Relaxed structures from a DFT study of the etch step HBr(g) → Br (on 3 In) + H (on 1 O) (HBr splitting its H-Br bond, starting over In and O) on fluorinated bixbyite In2O3(111), with 3.4 bridging F per nm²

They can include metastable forms, forms that only their symmetry keeps from distorting, and reference structures, such as a clean host or a free molecule. Many lattices were held, and may come from another functional. Learned potentials proposed many of the starting structures, and made any amorphous part.

A slab (12 F, 48 In and 66 O atoms), relaxed in r2SCAN+rVV10 with the first 43 atoms held:
126
Lattice="14.3236 0 0 -7.1618 12.4046 0 0 0 25" pbc="T T F"
F 4.151 0.143 6.001
F 12.12 3.526 6
F 5.206 8.733 6
F -0.077 6.39 6.285
F 1.662 9.144 6.285
F -1.592 9.274 6.285
O 3.451 6.006 6.653
O -3.689 6.41 6.653
O 0.23 12.391 6.653
O 8.844 3.03 6.839
O 5.36 3.228 6.839
O 7.274 6.145 6.839
O 10.521 0.148 6.889
O 2.026 3.216 6.889
O 8.93 9.039 6.889
In -1.907 5.341 7.19
In 3.485 8.084 7.189
In -1.586 11.382 7.19
In 3.672 1.929 7.34
In 7.034 1.99 7.258
In 10.812 2.217 7.339
In 9.079 5.097 7.258
In 5.366 5.315 7.258
In 6.993 8.256 7.339
In -0.003 8.269 7.433
In 1.715 5.209 7.535
In -3.512 8.311 7.536
In 1.789 11.287 7.535
In 0.351 2.24 7.654
In -5.401 10.977 7.654
In 5.042 11.591 7.654
O 1.878 0.639 7.798
O 12.827 1.309 7.797
O 6.772 10.455 7.797
O -0.246 4.362 8.107
O 3.502 10.012 8.106
O -3.265 10.432 8.107
O 5.278 0.785 8.201
O 11.001 4.179 8.202
O 5.2 7.438 8.201
O -1.668 7.31 8.318
O 1.661 7.307 8.317
O -0.001 10.191 8.318
O 7.315 2.246 9.337
O 5.446 4.944 9.337
O 8.716 5.214 9.337
O 10.551 1.845 9.543
O 3.481 2.342 9.543
O 7.446 8.217 9.543
O 1.934 4.872 9.716
O -3.913 8.291 9.716
O 1.972 11.645 9.716
O 0.291 2.019 9.842
O -5.562 11.14 9.842
O 5.264 11.649 9.842
In 2.06 0.87 10.165
In 5.422 1.287 10.215
In 12.536 1.351 10.165
In 10.494 4.054 10.215
In 5.562 7.063 10.215
In 6.882 10.183 10.165
In -0.001 4.139 10.323
In -3.58 10.334 10.323
In 3.575 10.336 10.323
In 7.159 4.134 10.384
In 8.758 1.206 10.484
In 3.824 4.214 10.485
In 1.783 6.922 10.483
In 8.896 6.983 10.485
In -2.063 7.397 10.483
In 0.272 10.489 10.482
O -0.296 6.251 10.803
O 1.892 9.024 10.803
O -1.603 9.533 10.803
O -1.928 3.398 10.947
O 5.179 9.037 10.947
O -3.258 12.373 10.946
O 6.877 0.046 11.146
O 10.841 5.934 11.147
O 3.76 6.423 11.146
O 5.601 3.037 11.404
O 8.889 3.334 11.404
O 6.988 6.033 11.404
O 1.665 0.971 12.315
O 12.648 0.958 12.314
O 7.167 10.476 12.315
O 9.124 0.85 12.491
O 0.254 3.928 12.535
O 3.333 4.075 12.491
O 9.022 7.479 12.492
O -3.89 10.22 12.535
O 3.631 10.662 12.535
O 1.488 6.97 12.848
O -1.873 7.629 12.849
O 0.378 10.209 12.848
In -0.351 6.031 13
In 2.111 9.087 13
In -1.766 9.691 13
In -1.71 3.06 13.123
In 5.364 9.395 13.123
In -3.659 12.354 13.122
In 14.322 0 13.178
In 7.333 0.01 13.35
In 3.501 6.047 13.351
In 10.645 6.347 13.351
In 10.843 0.181 13.471
In 1.894 2.922 13.471
In 8.961 2.959 13.492
In 5.241 3.163 13.493
In 7.277 6.283 13.493
In 8.742 9.302 13.471
O -2.021 5.056 13.786
O 3.791 8.127 13.786
O -1.775 11.625 13.786
O 7.055 2.114 13.919
O 8.962 5.055 13.92
O 5.463 5.236 13.92
O 3.664 1.84 14.049
O 10.894 2.255 14.049
O 6.921 8.31 14.05
F 0.049 1.886 14.352
F -5.558 11.417 14.352
F 5.501 11.508 14.352
F 2.165 4.758 14.668
F -4.126 8.152 14.668
F 1.956 11.902 14.669

A slab (1 Br, 12 F, 1 H, 48 In and 66 O atoms), relaxed in r2SCAN+rVV10 with the first 43 atoms held:
128
Lattice="14.3236 0 0 -7.1618 12.4046 0 0 0 25" pbc="T T F"
F 4.151 0.143 6.001
F 12.12 3.526 6
F 5.206 8.733 6
F -0.077 6.39 6.285
F 1.662 9.144 6.285
F -1.592 9.274 6.285
O 3.451 6.006 6.653
O -3.689 6.41 6.653
O 0.23 12.391 6.653
O 8.844 3.03 6.839
O 5.36 3.228 6.839
O 7.274 6.145 6.839
O 10.521 0.148 6.889
O 2.026 3.216 6.889
O 8.93 9.039 6.889
In -1.907 5.341 7.19
In 3.485 8.084 7.189
In -1.586 11.382 7.19
In 3.672 1.929 7.34
In 7.034 1.99 7.258
In 10.812 2.217 7.339
In 9.079 5.097 7.258
In 5.366 5.315 7.258
In 6.993 8.256 7.339
In -0.003 8.269 7.433
In 1.715 5.209 7.535
In -3.512 8.311 7.536
In 1.789 11.287 7.535
In 0.351 2.24 7.654
In -5.401 10.977 7.654
In 5.042 11.591 7.654
O 1.878 0.639 7.798
O 12.827 1.309 7.797
O 6.772 10.455 7.797
O -0.246 4.362 8.107
O 3.502 10.012 8.106
O -3.265 10.432 8.107
O 5.278 0.785 8.201
O 11.001 4.179 8.202
O 5.2 7.438 8.201
O -1.668 7.31 8.318
O 1.661 7.307 8.317
O -0.001 10.191 8.318
O 7.32 2.248 9.329
O 5.457 4.929 9.321
O 8.71 5.204 9.326
O 10.556 1.849 9.549
O 3.476 2.337 9.543
O 7.442 8.224 9.53
O 1.927 4.87 9.72
O -3.911 8.282 9.716
O 1.974 11.648 9.714
O 5.259 11.647 9.841
O 0.289 2.045 9.858
O -5.554 11.136 9.854
In 12.542 1.348 10.148
In 2.057 0.87 10.175
In 5.417 1.285 10.213
In 10.478 4.036 10.206
In 5.576 7.065 10.205
In 6.88 10.188 10.165
In -0.011 4.18 10.341
In 3.565 10.328 10.339
In 7.151 4.127 10.374
In 8.882 6.98 10.447
In -3.561 10.323 10.357
In 8.752 1.198 10.48
In 3.828 4.214 10.473
In 1.812 6.926 10.474
In -2.071 7.385 10.479
In 0.272 10.488 10.495
O -0.308 6.26 10.842
O 1.906 9.025 10.807
O -1.598 9.525 10.845
O 5.187 9.039 10.949
O -1.93 3.407 10.967
O -3.266 12.374 10.961
O 6.882 0.074 11.138
O 3.81 6.392 11.113
O 10.804 5.896 11.157
O 5.594 3.036 11.399
O 8.876 3.331 11.395
O 6.993 6.021 11.392
O 12.652 0.934 12.294
O 1.653 0.996 12.33
O 7.155 10.483 12.321
O 8.949 7.543 12.435
O 9.143 0.875 12.495
O 3.318 4.063 12.479
O 0.181 4.03 12.634
O -3.863 10.207 12.584
O 3.625 10.654 12.561
O 1.607 6.92 12.689
O -1.994 7.552 12.732
O 0.413 10.271 12.762
In -1.667 2.991 13.08
In -0.289 6.189 13.096
In 2.069 9.054 13.061
In 5.343 9.39 13.123
In -1.688 9.623 13.099
In -3.629 12.339 13.136
In -7.159 12.4 13.183
In 7.339 0.018 13.343
In 3.528 6.045 13.322
In 10.541 6.428 13.28
In 10.842 0.176 13.478
In 1.887 2.94 13.478
In 8.962 2.967 13.47
In 5.235 3.152 13.484
In 7.247 6.305 13.475
In 8.719 9.336 13.471
O 3.793 8.118 13.797
O -1.748 11.608 13.797
O 7.063 2.129 13.913
O 8.963 5.084 13.896
O 5.465 5.224 13.909
O 10.927 2.299 14.031
O -2.079 5.064 13.972
O 3.662 1.835 14.05
O 6.908 8.322 14.065
F 0.019 1.907 14.351
F -5.572 11.429 14.37
F 5.502 11.564 14.377
F 2.165 4.757 14.667
F -4.192 8.109 14.67
F 1.962 11.954 14.686
H -2.092 4.991 14.938
Br -0.099 8.05 15.158
